Relaxed crystal structures

MgPtO3 (Fddd), relaxed in r2SCAN+U:
{"group": "Fddd", "origin": 2, "cell": {"a": 5.935, "b": 8.07, "c": 18.677}, "sites": [["Pt", "16g", 0.125, 0.125, 0.7047], ["Mg", "16g", 0.125, 0.125, 0.0506], ["O", "16e", 0.8649, 0.125, 0.125], ["O", "32h", 0.629, 0.3733, 0.0286]]}

K3Co4O8 (P-4), relaxed in r2SCAN+U:
{"group": "P-4", "cell": {"a": 5.713, "c": 7.341}, "sites": [["Co", "1a", 0, 0, 0], ["Co", "1d", 0.5, 0.5, 0.5], ["Co", "2g", 0, 0.5, 0.2359], ["K", "1c", 0.5, 0.5, 0], ["K", "2g", 0, 0.5, 0.721], ["O", "4h", 0.1279, 0.2583, 0.111], ["O", "4h", 0.6019, 0.7377, 0.6353]]}

K3Co3GeO8 (P-4), relaxed in r2SCAN+U:
{"group": "P-4", "cell": {"a": 5.704, "c": 7.341}, "sites": [["Co", "1a", 0, 0, 0], ["Ge", "1d", 0.5, 0.5, 0.5], ["Co", "2g", 0, 0.5, 0.2419], ["K", "1c", 0.5, 0.5, 0], ["K", "2g", 0, 0.5, 0.7357], ["O", "4h", 0.1248, 0.261, 0.1103], ["O", "4h", 0.6111, 0.7298, 0.6334]]}
